Relaxed point defects in LaTlO3 (P63cm)

Each is one defect in a periodic cell, named by the atoms that it adds and removes. Nearby atoms may have rearranged, and its site needn't be the most stable one. Unless it was free, the lattice is the bulk crystal's, which may come from another functional.

O in place of one Tl atom (La18O55Tl17, charge -3), loosely relaxed in r2SCAN:
90
Lattice="10.1936 5.8853 0 0 11.7706 0 0 0 12.4481" pbc="T T T"
O 3.531 2.177 0.342
O 6.719 3.911 0.313
O 0.028 3.97 0.281
O 0.028 7.802 0.28
O 6.721 7.858 0.32
O 3.534 9.587 0.347
O 0.564 11.762 0.587
O 5.504 5.884 2.149
O 9.065 7.826 2.128
O 8.919 11.77 2.13
O 9.061 15.714 2.129
O 2.314 4.12 2.152
O 2.312 7.648 2.152
O 5.819 9.967 2.165
O 5.817 13.573 2.167
O 2.287 11.769 2.473
La 3.398 9.851 2.837
La 3.398 13.687 2.835
La 0.017 3.935 2.946
La 0.016 7.833 2.944
La 6.783 7.862 2.968
La 0.09 11.769 3.034
La 6.781 15.676 2.968
La 3.392 5.884 3.338
La 6.824 11.768 3.361
O 1.202 2.167 4.054
O 4.611 3.784 4.106
O 0.969 5.885 4.095
O 7.752 5.885 4.061
O 4.611 7.982 4.105
O 1.202 9.602 4.054
O 8.028 9.672 4.103
O 4.497 11.769 4.124
O 8.028 13.865 4.104
O 0.041 11.77 5.776
O 3.398 5.885 5.883
O 6.849 11.771 5.924
Tl 1.138 1.939 6.175
Tl 4.53 3.898 6.219
Tl 1.143 5.886 6.215
Tl 8.005 5.885 6.18
Tl 4.53 7.872 6.219
Tl 1.138 9.831 6.174
Tl 7.957 9.807 6.219
Tl 4.544 11.77 6.222
Tl 7.957 13.735 6.221
O 0.021 3.937 6.523
O 0.022 7.835 6.525
O 6.822 7.846 6.518
O 6.822 15.696 6.519
O 3.388 9.821 6.575
O 3.389 13.72 6.576
O 1.005 1.863 8.328
O 4.49 4.072 8.35
O 8.15 5.886 8.336
O 4.49 7.7 8.349
O 1.007 9.908 8.329
O 4.753 11.77 8.345
O 1.311 5.885 8.358
O 7.886 9.935 8.359
O 7.887 13.607 8.361
La 0.031 3.926 9.135
La 0.032 7.845 9.137
La 6.828 7.846 9.12
La 6.828 15.695 9.121
La 3.376 9.874 9.204
La 3.377 13.667 9.203
La 3.422 5.885 9.521
La 6.82 11.77 9.524
La 0.11 11.77 9.644
O 2.386 11.771 10.007
O 5.64 13.869 10.248
O 2.193 3.807 10.26
O 5.871 5.885 10.28
O 2.194 7.964 10.26
O 9.003 8.025 10.294
O 5.64 9.671 10.252
O 9.231 11.77 10.288
O 9.005 15.519 10.295
O 3.428 5.885 12.036
O 9.565 5.888 12.137
O 6.805 11.771 12.06
Tl 2.303 3.921 12.426
Tl 5.667 5.886 12.433
Tl 2.303 7.849 12.426
Tl 8.941 8.028 12.435
Tl 5.637 9.822 12.424
Tl 9.064 11.771 12.427
Tl 5.636 13.719 12.423
Tl 8.942 15.516 12.436

O in place of one Tl atom (La18O55Tl17, charge +2, atomic moments summing to 0.8 μB), loosely relaxed in r2SCAN:
90
Lattice="10.1936 5.8853 0 0 11.7706 0 0 0 12.4481" pbc="T T T"
Tl 8.99 8.002 0.021
Tl 8.992 15.538 0.022
O 0.014 3.968 0.331
O 0.013 7.801 0.334
O 6.755 7.884 0.307
O 1.718 11.776 0.338
O 6.754 15.657 0.307
O 3.516 2.143 0.393
O 3.509 9.619 0.4
O 1.827 11.771 1.676
O 5.501 5.887 2.139
O 9.117 7.704 2.099
O 5.761 9.965 2.123
O 5.758 13.579 2.117
O 9.116 15.836 2.102
O 2.288 4.081 2.173
O 2.283 7.686 2.177
O 8.883 11.77 2.151
La 3.406 2.025 2.883
La 6.762 3.923 2.928
La 6.761 7.852 2.925
La 3.405 9.746 2.873
La 10.187 9.82 2.966
La 10.184 13.717 2.968
La 3.365 5.887 3.309
La 6.785 11.768 3.34
La 10.059 5.885 3.397
O 1.211 1.995 4.009
O 4.585 3.752 4.038
O 4.583 8.017 4.038
O 1.21 9.775 4.009
O 4.272 11.772 3.998
O 0.949 5.882 4.097
O 7.747 5.885 4.072
O 7.99 9.658 4.088
O 7.983 13.883 4.088
O 3.412 5.885 5.848
O 10.154 5.886 5.911
O 6.762 11.769 5.874
Tl 1.141 1.957 6.185
Tl 4.533 3.931 6.196
Tl 1.131 5.885 6.216
Tl 7.89 5.887 6.235
Tl 4.533 7.843 6.194
Tl 1.141 9.814 6.181
Tl 7.924 9.796 6.219
Tl 4.49 11.771 6.165
Tl 7.923 13.745 6.218
O 3.392 1.983 6.515
O 0.014 3.895 6.507
O 6.779 3.942 6.53
O 6.78 7.832 6.532
O 0.014 7.873 6.503
O 3.392 9.791 6.518
O 4.652 11.771 8.34
O 1.075 1.81 8.365
O 4.481 4.055 8.37
O 1.261 5.882 8.356
O 8.086 5.884 8.401
O 4.48 7.713 8.366
O 7.877 9.897 8.373
O 1.069 9.955 8.359
O 7.875 13.642 8.371
La 3.421 2.011 9.142
La 3.42 9.761 9.14
La 0.023 3.924 9.155
La 6.793 3.944 9.175
La 0.022 7.843 9.153
La 6.792 7.826 9.176
La 3.395 5.884 9.547
La 0.021 11.768 9.515
La 6.796 11.768 9.492
O 2.419 11.773 10.224
O 2.185 3.804 10.285
O 5.816 5.884 10.319
O 2.184 7.966 10.278
O 5.607 9.687 10.295
O 9.205 11.769 10.3
O 5.608 13.852 10.299
O 9.039 7.892 10.393
O 9.039 15.646 10.394
O 3.389 5.887 12.087
O 6.762 11.769 12.073
Tl 2.282 3.939 12.441
Tl 5.651 5.886 12.446
Tl 2.282 7.837 12.438
Tl 5.617 9.837 12.424
O 0.4 11.77 12.35
Tl 9.06 11.769 12.441
Tl 5.628 13.7 12.423

O in place of one Tl atom (La18O55Tl17, charge -2, atomic moments summing to 0.9 μB), loosely relaxed in r2SCAN:
90
Lattice="10.1936 5.8853 0 0 11.7706 0 0 0 12.4481" pbc="T T T"
O 6.72 3.91 0.316
O 0.015 3.974 0.275
O 0.014 7.8 0.275
O 6.725 7.859 0.319
O 3.504 2.16 0.373
O 3.509 9.605 0.378
O 0.81 11.731 0.545
O 5.505 5.886 2.147
O 9.118 7.744 2.067
O 8.912 11.771 2.129
O 9.109 15.793 2.07
O 2.303 4.11 2.158
O 2.3 7.66 2.158
O 5.816 9.965 2.166
O 5.813 13.579 2.168
O 2.242 11.773 2.521
La 0.01 3.94 2.931
La 0.009 7.829 2.93
La 3.4 9.848 2.856
La 3.401 13.693 2.856
La 6.781 7.859 2.956
La 6.778 15.681 2.958
La 0.084 11.769 3.204
La 3.379 5.886 3.334
La 6.828 11.773 3.361
O 1.174 2.163 4.062
O 4.616 3.793 4.095
O 0.953 5.885 4.082
O 7.771 5.885 4.061
O 4.617 7.977 4.093
O 1.176 9.608 4.059
O 8.034 9.649 4.088
O 4.5 11.769 4.123
O 8.034 13.891 4.091
O 0.037 11.769 5.834
O 3.382 5.887 5.877
O 6.862 11.77 5.921
Tl 1.143 1.975 6.175
Tl 4.52 3.902 6.213
Tl 1.13 5.885 6.212
Tl 7.962 5.885 6.177
Tl 4.522 7.871 6.212
Tl 1.144 9.795 6.175
Tl 7.954 9.803 6.22
Tl 4.547 11.77 6.221
Tl 7.954 13.739 6.221
O 0.007 3.949 6.532
O 0.009 7.824 6.533
O 6.809 7.856 6.513
O 6.807 15.687 6.513
O 3.386 9.82 6.563
O 3.387 13.722 6.563
O 1.009 1.902 8.316
O 4.48 4.073 8.348
O 8.101 5.885 8.319
O 4.481 7.7 8.348
O 1.01 9.869 8.317
O 4.752 11.77 8.34
O 1.289 5.885 8.369
O 7.883 9.915 8.377
O 7.885 13.626 8.378
La 6.797 3.926 9.128
La 6.799 7.845 9.127
La 0.023 3.941 9.154
La 0.024 7.831 9.157
La 3.374 9.869 9.204
La 3.374 13.672 9.204
La 3.408 5.886 9.524
La 0.115 11.77 9.475
La 6.815 11.77 9.524
O 2.366 11.771 9.976
O 2.187 3.807 10.271
O 5.852 5.886 10.292
O 2.188 7.965 10.271
O 9.007 7.954 10.328
O 5.624 9.673 10.265
O 9.217 11.771 10.295
O 5.623 13.868 10.262
O 9.006 15.588 10.327
O 3.417 5.886 12.049
O 9.995 5.886 12.061
O 6.791 11.771 12.061
Tl 2.303 3.921 12.432
Tl 5.648 5.886 12.436
Tl 2.302 7.851 12.432
Tl 8.922 8.044 12.422
Tl 5.614 9.83 12.431
Tl 9.045 11.771 12.43
Tl 5.61 13.71 12.431
Tl 8.916 15.496 12.422

La in place of one O atom (La19O53Tl18, charge +1), loosely relaxed in r2SCAN:
90
Lattice="10.1936 5.8853 0 0 11.7706 0 0 0 12.4481" pbc="T T T"
Tl 3.416 3.884 0.027
Tl 9.092 7.717 0.193
O 0.282 7.847 0.229
Tl 8.167 12.832 0.193
O 6.828 3.966 0.267
O 6.871 7.753 0.292
O 3.482 9.88 0.338
O 3.343 13.339 0.409
O 1.848 4.208 1.734
O 9.218 11.411 1.813
O 5.762 9.834 2.14
O 9.144 15.792 2.117
O 5.526 5.835 2.166
O 2.363 7.709 2.191
O 2.001 11.605 2.175
O 5.754 13.53 2.161
O 9.201 7.742 2.297
La 0.062 7.809 2.861
La 3.38 13.568 2.889
La 6.765 15.62 2.915
La 6.776 7.777 2.982
La 3.394 9.742 2.952
La 3.366 5.858 3.211
La 6.767 11.685 3.3
La 0.001 3.866 3.372
La 10.191 17.567 3.395
O 4.484 3.699 4.004
O 4.593 7.893 4.03
O 4.399 11.735 4.048
O 8.044 13.733 4.02
O 1.32 1.985 4.121
O 7.761 5.793 4.096
O 0.987 5.932 4.081
O 1.173 9.585 4.08
O 7.912 9.649 4.116
O 3.384 5.837 5.78
O 6.765 11.709 5.859
O 0.002 11.735 5.956
Tl 4.496 7.791 6.135
Tl 4.473 3.871 6.16
Tl 7.904 5.837 6.217
Tl 1.152 5.904 6.197
Tl 1.126 9.726 6.181
O 10.188 9.769 6.229
Tl 4.517 11.74 6.207
Tl 7.923 13.682 6.171
Tl 1.133 1.899 6.273
Tl 7.886 9.768 6.258
O 6.762 7.81 6.479
O 3.4 9.776 6.464
O 10.171 13.695 6.549
O 6.755 15.646 6.494
O 3.362 13.66 6.605
O 4.367 4.01 8.323
O 1.264 5.817 8.321
O 4.454 7.661 8.266
O 1.054 9.907 8.307
O 7.827 13.529 8.321
O 8.097 5.925 8.37
O 7.915 9.826 8.418
O 4.676 11.761 8.37
O 0.975 1.881 8.46
La 0.032 3.977 9.121
La 6.651 7.785 9.052
La 3.395 9.763 9.091
La 6.759 15.643 9.103
La 3.396 13.691 9.183
La 10.167 13.694 9.169
La 0.048 11.623 9.405
La 3.387 5.897 9.536
La 6.784 11.714 9.531
O 2.182 7.981 10.134
O 5.817 5.854 10.21
O 5.543 9.497 10.222
O 2.371 11.689 10.226
O 5.565 13.871 10.183
O 8.974 15.538 10.239
O 9.325 11.865 10.474
O 2.044 4.08 10.575
O 9.487 9.263 11.337
O 10.085 5.898 11.934
O 6.278 11.677 11.883
O 3.47 6.24 12.061
La 0.523 5.204 12.354
Tl 5.723 5.877 12.4
Tl 2.407 8.085 12.361
Tl 5.701 9.677 12.401
Tl 2.155 11.647 12.404
Tl 5.5 13.763 12.384
Tl 9.06 15.676 12.401

La in place of one O atom (La19O53Tl18, charge +3), loosely relaxed in r2SCAN:
90
Lattice="10.1936 5.8853 0 0 11.7706 0 0 0 12.4481" pbc="T T T"
Tl 2.576 7.503 0.056
Tl 5.646 9.817 0.073
Tl 9.1 11.836 0.071
Tl 2.451 12.295 0.103
O 3.653 2.384 0.346
O 6.813 7.883 0.333
O 6.538 3.903 0.396
O 3.351 9.658 0.393
O 10.184 9.821 0.379
La 1.017 9.863 0.973
O 5.496 5.925 2.108
O 2.152 7.695 2.142
O 9.159 7.699 2.127
O 9.081 15.732 2.082
O 2.325 4.093 2.188
O 5.739 9.938 2.214
O 9.026 11.935 2.189
O 5.772 13.61 2.196
La 6.815 7.854 2.926
La 3.504 2.11 2.977
La 0.029 3.936 2.952
La 6.77 3.92 2.951
La 3.606 9.74 3.32
La 6.812 11.802 3.315
La 3.396 5.862 3.356
O 1.292 10.079 3.399
La 10.156 13.704 3.427
La 10.008 5.991 3.512
O 4.366 11.863 4.043
O 1.234 2.017 4.057
O 4.602 3.835 4.061
O 7.738 5.898 4.146
O 4.686 7.86 4.13
O 8.041 9.67 4.057
O 1.022 5.804 4.175
O 7.905 13.887 4.173
O 6.776 11.741 5.848
O 3.417 5.877 5.929
O 0.128 8.019 5.895
O 3.322 9.782 5.927
O 0.02 11.683 5.941
Tl 1.164 1.988 6.203
Tl 4.527 3.921 6.209
Tl 7.936 9.811 6.21
Tl 4.537 11.778 6.208
Tl 1.15 5.895 6.286
Tl 7.864 5.901 6.27
Tl 4.543 7.818 6.284
Tl 1.183 9.873 6.328
Tl 7.935 13.719 6.268
O 0.006 3.919 6.536
O 6.766 3.92 6.521
O 3.426 13.739 6.483
O 6.786 7.878 6.564
O 1.058 1.806 8.321
O 4.432 4.043 8.348
O 4.623 11.645 8.336
O 8.036 13.544 8.333
O 8.096 5.938 8.364
O 1.198 6.009 8.38
O 4.431 7.851 8.4
O 7.862 9.931 8.381
O 1.159 9.836 8.523
La 6.775 3.912 9.044
La 10.192 9.801 9.149
La 3.405 13.725 9.127
La 6.814 7.88 9.188
La 3.419 5.857 9.451
La 3.407 9.84 9.465
La 6.823 11.745 9.538
La 0.051 7.851 9.556
La 0.024 11.765 9.556
O 8.877 15.615 10.144
O 2.164 3.794 10.234
O 5.661 13.828 10.202
O 5.855 5.875 10.281
O 9.044 7.959 10.34
O 2.326 7.881 10.418
O 5.633 9.707 10.398
O 9.194 11.709 10.41
O 2.429 11.897 10.379
O 3.51 5.678 11.988
O 6.815 11.767 12.164
Tl 8.522 15.683 12.229
O 9.987 17.409 12.171
O 0.012 8.076 12.268
Tl 2.17 3.955 12.412
Tl 5.697 5.953 12.41
Tl 9.062 7.819 12.445
Tl 5.708 13.648 12.402

La in place of one O atom (La19O53Tl18, charge +5), loosely relaxed in r2SCAN:
90
Lattice="10.1936 5.8853 0 0 11.7706 0 0 0 12.4481" pbc="T T T"
Tl 2.187 3.869 0.013
Tl 5.613 13.646 0.029
Tl 5.594 9.867 0.057
Tl 9.08 11.795 0.072
O 0.075 8.094 0.185
O 6.562 3.892 0.34
O 6.811 7.922 0.257
O 10.158 9.811 0.39
O 3.313 10.321 0.547
O 3.32 1.933 0.634
La 1.107 9.98 1.164
O 9.061 15.963 2.032
O 5.52 5.921 2.095
O 9.175 7.648 2.115
O 2.373 7.876 2.055
O 2.35 4.057 2.157
O 5.687 9.903 2.216
O 9.014 11.91 2.187
O 5.726 13.619 2.164
La 0.012 3.93 2.941
La 6.743 3.94 2.934
La 6.829 7.863 2.852
La 3.466 2.078 3.13
La 3.422 5.867 3.283
La 6.839 11.778 3.283
La 3.644 9.716 3.44
La 10.138 13.651 3.383
La 9.921 6.004 3.616
O 1.253 10.025 3.614
O 4.605 3.853 4.034
O 8.033 9.666 4.033
O 1.188 2.007 4.064
O 1.051 5.843 4.09
O 4.728 7.834 4.145
O 4.417 11.837 4.08
O 7.935 13.914 4.123
O 7.675 5.904 4.183
O 6.865 11.759 5.807
O 3.4 5.852 5.86
O 0.083 7.935 5.942
O 10.162 17.584 6.035
Tl 1.128 2.02 6.196
Tl 4.55 3.96 6.202
Tl 1.143 9.847 6.188
O 3.356 9.757 6.151
Tl 7.94 9.813 6.228
Tl 4.618 11.812 6.19
Tl 1.168 5.878 6.254
Tl 7.806 5.896 6.315
Tl 4.608 7.722 6.272
Tl 7.921 13.733 6.263
O 3.426 2.008 6.375
O 10.184 9.852 6.506
O 6.753 3.901 6.57
O 6.823 7.905 6.643
O 1.036 1.874 8.296
O 4.743 11.723 8.272
O 4.447 4.064 8.368
O 8.012 5.883 8.422
O 1.233 5.962 8.397
O 4.47 7.686 8.38
O 1.063 9.784 8.395
O 7.872 9.938 8.449
O 7.966 13.59 8.381
La 3.415 1.977 8.95
La 3.43 9.757 9.025
La 6.749 3.913 9.149
La 10.181 9.806 9.182
La 6.81 7.872 9.283
La 0.03 7.85 9.37
La 0 11.74 9.436
La 3.415 5.826 9.527
La 6.811 11.744 9.597
O 2.44 11.751 9.95
O 2.196 3.649 10.344
O 5.81 5.865 10.316
O 9.063 7.901 10.346
O 8.931 15.635 10.271
O 2.327 7.99 10.401
O 5.479 9.725 10.374
O 9.236 11.778 10.425
O 5.479 13.792 10.356
Tl 2.575 12.164 11.943
O 3.444 5.689 12.062
O 0.336 11.7 12.168
O 6.816 11.753 12.182
Tl 8.618 15.592 12.324
Tl 5.682 5.962 12.42
Tl 2.422 7.534 12.427
Tl 9.118 7.812 12.443

La in place of one O atom (La19O53Tl18, charge -1), loosely relaxed in r2SCAN:
90
Lattice="10.1936 5.8853 0 0 11.7706 0 0 0 12.4481" pbc="T T T"
Tl 9.011 7.711 0.004
Tl 9.087 11.866 0.016
Tl 5.669 13.701 0.024
Tl 2.252 4.113 0.105
Tl 2.489 7.576 0.12
Tl 5.573 9.826 0.087
O 10.127 9.902 0.318
O 6.804 7.906 0.367
O 3.569 2.193 0.493
O 6.552 3.975 0.512
O 0.385 7.813 0.521
La 1.125 10.277 0.741
O 2.325 4.167 2.214
O 5.477 5.967 2.168
O 9.178 7.674 2.17
O 8.947 11.821 2.221
O 5.79 13.592 2.222
O 5.597 9.934 2.26
O 2.048 11.522 2.445
O 2.377 8.036 2.461
O 9.659 15.842 2.452
La -0.001 3.937 2.927
La 6.791 7.848 2.949
La 3.418 13.711 2.939
La 6.791 3.935 2.961
La 10.174 13.634 3.094
La 6.806 11.8 3.322
La 3.439 5.942 3.408
La 3.572 9.838 3.487
La 10.122 6.053 3.612
O 1.259 2.192 4.123
O 4.626 3.807 4.05
O 1.018 5.826 4.112
O 7.709 5.896 4.092
O 8.035 9.645 4.095
O 4.48 11.96 4.146
O 7.978 13.888 4.087
O 4.769 7.846 4.194
O 6.814 11.71 5.847
O 3.416 5.866 5.936
O 10.066 6.069 6.046
O 3.626 9.806 5.988
Tl 1.128 9.727 6.054
Tl 4.525 3.884 6.185
Tl 1.143 5.763 6.25
Tl 7.835 5.912 6.236
Tl 7.933 9.788 6.248
Tl 7.903 13.674 6.213
Tl 1.148 2.002 6.281
Tl 4.555 7.828 6.343
Tl 4.607 11.756 6.318
O 10.111 13.485 6.509
O 6.775 15.673 6.474
O 6.79 7.869 6.621
O 10.162 9.769 6.593
O 3.423 13.7 6.552
O 4.417 4.007 8.332
O 1.23 9.838 8.318
O 7.725 13.479 8.316
O 1.08 1.844 8.429
O 1.332 5.71 8.394
O 7.979 5.883 8.365
O 7.873 9.919 8.413
O 4.404 7.764 8.466
O 4.636 11.637 8.455
La 0.045 7.777 9.007
La 3.424 13.654 9.104
La 6.778 15.636 9.054
La 6.787 7.842 9.221
La 10.18 9.758 9.262
La 10.14 17.495 9.401
La 3.404 5.842 9.514
La 3.329 9.751 9.581
La 6.799 11.722 9.619
O 8.985 15.46 9.854
O 5.832 5.843 10.295
O 2.109 7.79 10.318
O 8.979 7.901 10.324
O 2.319 11.773 10.335
O 9.219 11.78 10.3
O 5.582 13.832 10.301
O 2.214 3.644 10.441
O 5.664 9.637 10.386
Tl 1.668 1.37 11.978
O 9.659 17.172 12.002
O 3.556 5.822 12.068
Tl 8.556 14.957 12.062
O 6.769 11.707 12.215
O 3.335 9.602 12.331
Tl 5.799 5.92 12.441

La in place of one O atom (La19O53Tl18, charge -3), relaxed in r2SCAN:
90
Lattice="10.1936 5.8853 0 0 11.7706 0 0 0 12.4481" pbc="T T T"
Tl 2.201 3.902 0.004
Tl 5.744 13.734 0.009
Tl 2.946 7.535 0.123
Tl 5.46 9.907 0.092
Tl 9.227 11.885 0.061
O 6.82 7.9 0.285
O 10.122 9.784 0.274
O 3.659 2.227 0.484
O 6.653 4.009 0.456
O 0.598 7.497 0.761
La 1.157 9.874 0.943
O 2.306 4.139 2.172
O 5.46 5.937 2.161
O 9.156 7.627 2.154
O 5.809 13.612 2.213
O 5.55 9.933 2.25
O 8.907 11.761 2.251
O 9.492 15.751 2.534
O 2.003 11.398 2.574
La 3.427 1.99 2.934
La 6.765 7.843 2.862
O 2.157 8.248 2.936
La 10.181 9.777 2.865
La 6.831 15.71 2.924
La 3.38 5.973 3.344
La 6.779 11.78 3.301
La 10.122 13.55 3.293
La 10.101 6.006 3.575
La 3.57 9.872 3.637
O 4.595 3.839 4.027
O 1.243 2.176 4.084
O 1.008 5.692 4.118
O 7.666 5.919 4.08
O 8.003 9.602 4.075
O 7.865 13.857 4.134
O 4.794 7.821 4.199
O 4.488 12.054 4.191
O 6.816 11.687 5.838
O 3.384 5.893 5.878
O 10.026 6.096 6
Tl 1.122 9.784 6.058
O 3.647 9.841 6.099
Tl 1.111 2.036 6.218
Tl 4.514 3.922 6.151
Tl 1.133 5.767 6.25
Tl 7.806 5.948 6.212
Tl 7.911 9.783 6.244
Tl 7.864 13.667 6.244
Tl 4.548 7.821 6.346
Tl 4.622 11.815 6.349
O 10.1 13.508 6.39
O 3.398 1.976 6.527
O 6.765 3.917 6.471
O 10.117 9.803 6.585
O 6.774 7.897 6.656
O 1.006 1.901 8.324
O 4.411 4.086 8.283
O 7.965 5.93 8.33
O 1.199 9.833 8.31
O 7.755 13.48 8.333
O 1.283 5.775 8.381
O 7.842 9.95 8.439
O 4.405 7.8 8.464
O 4.69 11.698 8.464
La 6.76 3.913 9.034
La 0.053 7.821 9.019
La 3.365 1.956 9.075
La 6.772 7.866 9.258
La 10.163 9.771 9.261
La 10.143 17.542 9.384
La 3.374 5.86 9.52
La 3.299 9.828 9.567
La 6.807 11.749 9.675
O 8.955 15.524 9.806
O 2.268 11.904 10.03
O 5.859 5.872 10.238
O 2.144 3.677 10.273
O 2.124 7.866 10.327
O 9.009 7.857 10.316
O 9.24 11.811 10.344
O 5.588 13.88 10.284
O 5.623 9.668 10.409
O 3.609 5.445 11.889
Tl 8.634 14.97 12.035
O 9.82 17.068 12.075
O 3.24 10.398 12.247
O 6.831 11.734 12.239
Tl 1.99 12.576 12.19
Tl 5.747 5.914 12.41
Tl 9.11 7.589 12.434

La in place of one O atom (La19O53Tl18, charge +2, atomic moments summing to 0.8 μB), loosely relaxed in r2SCAN:
90
Lattice="10.1936 5.8853 0 0 11.7706 0 0 0 12.4481" pbc="T T T"
Tl 3.29 3.851 0
Tl 8.185 12.863 0.15
Tl 9.094 7.715 0.19
O 0.287 7.829 0.245
O 6.781 3.948 0.26
O 6.874 7.754 0.292
O 3.48 9.863 0.311
O 3.366 13.44 0.425
O 1.853 4.194 1.733
O 9.2 11.439 1.809
O 5.514 5.831 2.147
O 5.763 9.837 2.137
O 2.024 11.646 2.108
O 9.138 15.806 2.098
O 2.385 7.702 2.162
O 5.739 13.547 2.157
O 9.203 7.752 2.295
La 0.065 7.814 2.859
La 3.411 9.744 2.932
La 3.391 13.584 2.95
La 6.769 15.627 2.922
La 6.778 7.783 2.98
La 3.371 5.863 3.231
La 6.782 11.69 3.283
La 10.187 9.753 3.382
La 10.191 17.577 3.383
O 4.493 3.715 4.009
O 4.589 7.896 4.029
O 4.401 11.729 4.043
O 8.05 13.741 4.016
O 1.307 1.981 4.12
O 7.774 5.802 4.092
O 0.993 5.938 4.074
O 1.19 9.604 4.06
O 7.91 9.656 4.108
O 3.383 5.841 5.8
O 6.769 11.714 5.854
O 0.006 11.725 5.951
Tl 4.497 7.8 6.14
Tl 4.485 3.877 6.163
Tl 7.907 5.836 6.218
Tl 1.147 5.906 6.199
Tl 1.137 9.729 6.179
O 10.185 9.769 6.212
Tl 4.525 11.732 6.207
Tl 7.924 13.685 6.173
Tl 1.127 1.894 6.273
Tl 7.881 9.772 6.255
O 6.763 7.812 6.484
O 3.401 9.778 6.48
O 6.761 15.647 6.499
O 3.365 13.659 6.576
O 10.177 13.703 6.551
O 4.378 4.005 8.321
O 1.249 5.811 8.331
O 4.451 7.665 8.277
O 1.068 9.899 8.326
O 7.826 13.53 8.333
O 8.095 5.918 8.378
O 7.916 9.833 8.42
O 4.671 11.758 8.374
O 0.968 1.875 8.456
La 0.02 3.965 9.119
La 6.654 7.785 9.052
La 3.405 9.76 9.112
La 6.761 15.643 9.112
La 3.393 13.692 9.153
La 10.168 13.695 9.172
La 0.044 11.618 9.406
La 3.391 5.88 9.509
La 6.776 11.708 9.53
O 5.805 5.854 10.22
O 2.205 7.947 10.178
O 5.552 9.505 10.219
O 5.529 13.889 10.218
O 2.384 11.71 10.268
O 8.974 15.534 10.253
O 9.31 11.881 10.498
O 2.053 4.023 10.557
O 9.476 9.27 11.335
O 10.083 5.905 11.926
O 6.297 11.669 11.9
O 3.454 6.099 12.071
La 0.466 5.207 12.358
Tl 5.741 5.881 12.398
Tl 2.422 8.038 12.373
Tl 5.708 9.671 12.4
Tl 2.172 11.663 12.398
Tl 5.533 13.739 12.395
Tl 9.057 15.686 12.4

La in place of one O atom (La19O53Tl18, charge +4, atomic moments summing to 0.7 μB), loosely relaxed in r2SCAN:
90
Lattice="10.1936 5.8853 0 0 11.7706 0 0 0 12.4481" pbc="T T T"
Tl 5.61 9.845 0.048
Tl 9.109 11.85 0.075
O 6.829 7.905 0.232
O 0.085 8.101 0.205
O 6.62 3.901 0.322
O 10.153 9.819 0.352
O 3.26 9.997 0.432
O 3.421 2.029 0.491
La 1.056 9.905 1.3
O 5.509 5.918 2.091
O 9.16 7.657 2.126
O 9.07 15.93 2.12
O 2.335 4.06 2.152
O 2.294 7.863 2.18
O 5.669 9.902 2.207
O 9.007 11.886 2.21
O 5.743 13.627 2.167
La 6.815 7.858 2.841
La 0.007 3.912 2.923
La 6.761 3.933 2.929
La 3.475 2.086 3.055
La 3.4 5.872 3.279
La 6.808 11.785 3.27
La 10.125 13.602 3.438
La 3.649 9.685 3.471
La 9.905 6.032 3.644
O 1.234 10.014 3.761
O 1.207 2.003 4.036
O 4.597 3.842 4.036
O 4.376 11.842 4.039
O 1.034 5.783 4.113
O 4.747 7.823 4.143
O 8.024 9.647 4.056
O 7.902 13.892 4.123
O 7.659 5.928 4.174
O 6.821 11.757 5.797
O 3.401 5.872 5.856
O 0.061 7.906 5.956
O 10.14 5.875 6.062
O 3.403 9.759 6.116
Tl 1.144 2.029 6.191
Tl 4.541 3.953 6.194
Tl 1.148 9.846 6.151
Tl 7.934 9.814 6.227
Tl 4.59 11.81 6.187
Tl 1.167 5.862 6.267
Tl 7.804 5.908 6.313
Tl 4.605 7.737 6.286
Tl 7.905 13.719 6.261
O 3.42 1.993 6.392
O 10.192 9.83 6.533
O 6.765 3.908 6.551
O 6.812 7.893 6.654
O 1.064 1.889 8.312
O 4.446 4.076 8.341
O 1.09 9.81 8.314
O 4.734 11.729 8.287
O 8.02 5.904 8.425
O 1.236 5.955 8.39
O 4.48 7.718 8.398
O 7.876 9.944 8.425
O 7.967 13.574 8.365
La 3.423 1.982 9.01
La 6.765 3.913 9.127
La 3.427 9.785 9.074
La 0.001 3.929 9.195
La 0.043 7.858 9.339
La 6.817 7.873 9.285
La 0.024 11.757 9.391
La 3.413 5.852 9.524
La 6.819 11.755 9.59
O 2.43 11.785 10.012
O 8.958 15.628 10.196
O 2.206 3.736 10.302
O 5.81 5.863 10.307
O 9.087 7.893 10.33
O 2.293 7.988 10.337
O 5.56 13.822 10.294
O 5.512 9.73 10.368
O 9.238 11.8 10.413
O 3.43 5.758 12.088
Tl 2.509 12.047 12.096
O 6.829 11.754 12.198
O 0.196 11.604 12.254
Tl 8.679 15.731 12.277
Tl 2.189 3.893 12.436
Tl 5.678 5.949 12.415
Tl 2.483 7.646 12.431
Tl 9.127 7.797 12.436
Tl 5.651 13.663 12.441
